Relaxed structures from a DFT study of MgCp2 adsorbed on bare rutile TiO2(110)

They can include metastable forms and reference structures, such as a clean host or a free molecule. Learned potentials proposed many of the starting structures, and made any amorphous part.

A slab (C10H22MgO78Ti36), relaxed in r2SCAN+rVV10 with the first 54 atoms held:
147
Lattice="10.9719 0 0 3.3121 10.4601 0 0 0 31" pbc="T T F"
H 0.693 0.504 5
H 3.074 2.247 5
H 5.455 3.991 5
H 7.835 5.734 5
H 10.216 7.477 5
H 12.597 9.221 5
H 6.201 1.511 5.433
O 2.484 1.582 5.391
O 4.865 3.325 5.391
H 8.581 3.255 5.433
H 10.962 4.998 5.433
O 7.245 5.068 5.391
H 2.371 6.741 5.433
O 9.626 6.812 5.391
H 4.751 8.485 5.433
O 12.007 8.555 5.391
H 7.132 10.228 5.433
O 3.415 10.299 5.391
O 6.676 0.872 6.001
O 9.057 2.615 6.001
O 11.438 4.358 6.001
O 2.846 6.102 6.001
O 5.227 7.845 6.001
O 7.608 9.588 6.001
Ti 0 0 7.27
Ti 5.486 0 7.27
O 9.032 0.152 7.27
O 4.321 1.591 7.27
Ti 2.381 1.743 7.27
Ti 7.867 1.743 7.27
O 11.413 1.895 7.27
O 6.701 3.335 7.27
Ti 4.761 3.487 7.27
Ti 10.247 3.487 7.27
O 2.821 3.639 7.27
O 9.082 5.078 7.27
Ti 1.656 5.23 7.27
Ti 7.142 5.23 7.27
O 5.202 5.382 7.27
O 11.463 6.821 7.27
Ti 4.037 6.973 7.27
Ti 9.523 6.973 7.27
O 7.583 7.125 7.27
O 2.871 8.565 7.27
Ti 6.417 8.717 7.27
Ti 11.903 8.717 7.27
O 9.963 8.869 7.27
O 5.252 10.308 7.27
O 6.676 0.872 8.538
O 9.057 2.615 8.538
O 11.438 4.358 8.538
O 2.846 6.102 8.538
O 5.227 7.845 8.538
O 7.608 9.588 8.538
O 0.034 0.002 9.302
O 2.399 1.732 9.311
O 4.779 3.48 9.307
O 7.173 5.236 9.314
O 9.521 6.956 9.315
O 11.912 8.703 9.292
Ti 13.134 9.564 10.419
O 8.64 0.701 10.524
Ti 1.24 0.891 10.534
O 11.017 2.443 10.541
Ti 3.6 2.584 10.49
O 7.127 2.767 10.537
O 2.428 4.192 10.532
Ti 5.981 4.382 10.473
O 11.884 6.255 10.533
Ti 10.689 7.831 10.46
O 3.282 7.998 10.542
O 4.753 1.037 10.556
Ti 9.055 2.587 10.565
Ti 11.47 4.365 10.559
O 9.505 4.512 10.56
O 4.801 5.929 10.552
Ti 8.335 6.075 10.577
O 7.187 7.678 10.577
O 9.575 9.422 10.551
O 5.671 9.746 10.564
Ti 6.697 0.865 10.7
Ti 2.859 6.087 10.694
Ti 5.242 7.842 10.673
Ti 7.621 9.578 10.675
O 4.784 3.481 11.839
O 11.923 8.713 11.832
O 3.306 10.432 11.826
O 2.406 1.747 11.865
O 7.138 5.208 11.862
O 9.567 6.984 11.857
O 6.716 0.875 12.549
O 9.031 2.572 12.482
O 11.496 4.375 12.471
O 2.839 6.093 12.546
O 5.193 7.839 12.518
O 7.636 9.624 12.517
Ti 4.787 3.469 13.624
Ti 10.237 3.524 13.597
Ti 11.918 8.706 13.614
Ti 3.33 10.454 13.618
Ti 9.515 6.983 13.713
Ti 2.356 1.776 13.788
O 11.42 1.867 13.785
O 9.091 5.088 13.765
Ti 7.148 5.229 13.788
O 7.605 7.13 13.772
O 2.876 3.617 13.948
O 5.223 10.326 13.891
Ti 5.504 0.015 14.001
O 9.075 0.106 13.969
O 4.329 1.636 13.954
Ti 7.908 1.727 14.04
O 6.697 3.363 13.979
Ti 1.67 5.243 14.022
O 5.225 5.334 13.962
O 11.453 6.856 13.971
Ti 4.046 6.981 14.007
O 2.851 8.592 13.97
Ti 6.426 8.73 13.954
O 10.014 8.842 13.962
O 9.186 2.642 15.025
O 11.384 4.283 14.994
O 6.709 0.882 15.095
O 2.846 6.087 15.094
O 5.259 7.839 15.056
O 7.617 9.584 15.052
H 3.086 0.971 15.931
H 6.559 6.162 15.978
H 8.764 7.671 16.048
C 7.55 5.784 16.226
C 2.212 1.484 16.327
C 8.723 6.621 16.326
Mg 10.427 3.331 16.411
H 4.058 10.256 16.415
C 1.024 0.8 16.716
H 3.056 3.434 17.02
C 7.775 4.647 17.019
C 2.272 2.691 17.073
H 7.07 3.844 17.188
C 9.637 5.981 17.157
H 10.605 6.367 17.449
C 9.064 4.745 17.588
C 11.331 1.574 17.672
C 1.149 2.761 17.901
H 10.455 1.271 18.233
H 9.421 4.142 18.42
H 11.936 3.517 18.654

A slab (C10H22MgO78Ti36), relaxed in r2SCAN+rVV10 with the first 54 atoms held:
147
Lattice="10.9719 0 0 3.3121 10.4601 0 0 0 31" pbc="T T F"
H 0.693 0.504 5
H 3.074 2.247 5
H 5.455 3.991 5
H 7.835 5.734 5
H 10.216 7.477 5
H 12.597 9.221 5
H 6.201 1.511 5.433
O 2.484 1.582 5.391
O 4.865 3.325 5.391
H 8.581 3.255 5.433
H 10.962 4.998 5.433
O 7.245 5.068 5.391
H 2.371 6.741 5.433
O 9.626 6.812 5.391
H 4.751 8.485 5.433
O 12.007 8.555 5.391
H 7.132 10.228 5.433
O 3.415 10.299 5.391
O 6.676 0.872 6.001
O 9.057 2.615 6.001
O 11.438 4.358 6.001
O 2.846 6.102 6.001
O 5.227 7.845 6.001
O 7.608 9.588 6.001
Ti 0 0 7.27
Ti 5.486 0 7.27
O 9.032 0.152 7.27
O 4.321 1.591 7.27
Ti 2.381 1.743 7.27
Ti 7.867 1.743 7.27
O 11.413 1.895 7.27
O 6.701 3.335 7.27
Ti 4.761 3.487 7.27
Ti 10.247 3.487 7.27
O 2.821 3.639 7.27
O 9.082 5.078 7.27
Ti 1.656 5.23 7.27
Ti 7.142 5.23 7.27
O 5.202 5.382 7.27
O 11.463 6.821 7.27
Ti 4.037 6.973 7.27
Ti 9.523 6.973 7.27
O 7.583 7.125 7.27
O 2.871 8.565 7.27
Ti 6.417 8.717 7.27
Ti 11.903 8.717 7.27
O 9.963 8.869 7.27
O 5.252 10.308 7.27
O 6.676 0.872 8.538
O 9.057 2.615 8.538
O 11.438 4.358 8.538
O 2.846 6.102 8.538
O 5.227 7.845 8.538
O 7.608 9.588 8.538
O 2.403 1.726 9.303
O 4.786 3.471 9.303
O 7.173 5.219 9.306
O 9.555 6.964 9.317
O 11.917 8.693 9.317
O 3.329 10.439 9.305
O 8.644 0.695 10.545
Ti 1.22 0.829 10.457
O 11.022 2.428 10.537
Ti 3.613 2.575 10.462
O 2.437 4.175 10.537
Ti 6 4.33 10.455
O 4.822 5.922 10.536
Ti 8.388 6.076 10.479
O 7.192 7.666 10.546
Ti 10.752 7.806 10.513
Ti 13.118 9.54 10.475
O 4.74 1.029 10.562
O 7.124 2.773 10.561
O 9.506 4.514 10.566
O 11.885 6.255 10.585
O 3.291 7.998 10.565
O 9.575 9.41 10.555
O 5.67 9.743 10.561
Ti 6.71 0.839 10.679
Ti 9.087 2.583 10.679
Ti 11.472 4.319 10.675
Ti 2.883 6.065 10.675
Ti 5.258 7.814 10.678
Ti 7.64 9.553 10.678
O 2.393 1.735 11.838
O 4.779 3.482 11.838
O 7.156 5.223 11.842
O 3.327 10.454 11.842
O 9.516 6.969 11.865
O 11.923 8.732 11.862
O 6.701 0.854 12.524
O 9.085 2.592 12.529
O 11.473 4.293 12.517
O 2.908 6.056 12.517
O 5.249 7.819 12.529
O 7.627 9.566 12.523
Ti 2.401 1.72 13.629
Ti 4.789 3.469 13.629
Ti 7.167 5.217 13.634
Ti 3.327 10.44 13.634
Ti 9.557 6.957 13.694
Ti 11.92 8.688 13.686
O 11.483 6.808 13.79
O 4.313 1.613 13.945
O 10.014 8.812 13.941
O 5.242 10.328 13.95
O 9.088 0.099 13.974
Ti 7.89 1.726 14.004
O 11.467 1.832 13.981
O 6.696 3.357 13.951
Ti 10.27 3.458 14.004
O 2.878 3.573 13.966
O 9.072 5.09 13.964
Ti 1.69 5.195 13.97
O 5.256 5.319 13.98
Ti 4.067 6.952 14.005
O 7.627 7.063 13.974
O 2.873 8.586 13.966
Ti 6.437 8.698 14.002
Ti 8.817 10.447 13.995
O 6.682 0.875 15.065
O 9.08 2.596 15.079
O 11.461 4.356 15.061
O 2.853 6.086 15.062
O 5.25 7.826 15.079
O 7.611 9.594 15.063
H 10.382 5.948 16.299
H 12.562 7.498 16.324
C 10.385 7.013 16.496
C 11.552 7.84 16.517
C 9.283 7.813 16.902
C 11.154 9.138 16.931
H 8.253 7.495 16.973
H 11.794 10.003 17.027
C 9.758 9.118 17.173
H 9.15 9.97 17.433
Mg 10.762 7.665 18.708
H 11.545 4.971 19.821
H 2.377 6.946 20.092
C 11.341 5.975 20.165
C 12.293 7.017 20.306
H 9.15 5.924 20.587
C 10.077 6.479 20.566
C 11.617 8.165 20.794
C 10.248 7.832 20.955
H 12.069 9.119 21.022
H 9.474 8.489 21.325

The free adsorbate (C10H10Mg), relaxed in r2SCAN+rVV10:
21
C10H10Mg
Mg 0.003 0.004 0.004
C 1.539 -1.248 1.219
C 2.235 -0.628 0.15
C 1.718 -1.141 -1.066
C 0.702 -2.078 -0.75
C 0.591 -2.144 0.662
H 1.711 -1.079 2.271
H 3.03 0.097 0.247
H 2.051 -0.875 -2.059
H 0.125 -2.652 -1.46
H -0.086 -2.778 1.216
C -0.851 1.894 -1.043
C -1.882 0.922 -0.994
C -2.189 0.677 0.368
C -1.347 1.497 1.162
C -0.52 2.249 0.29
H -0.405 2.302 -1.938
H -2.359 0.46 -1.845
H -2.941 -0.005 0.737
H -1.347 1.551 2.24
H 0.22 2.977 0.587
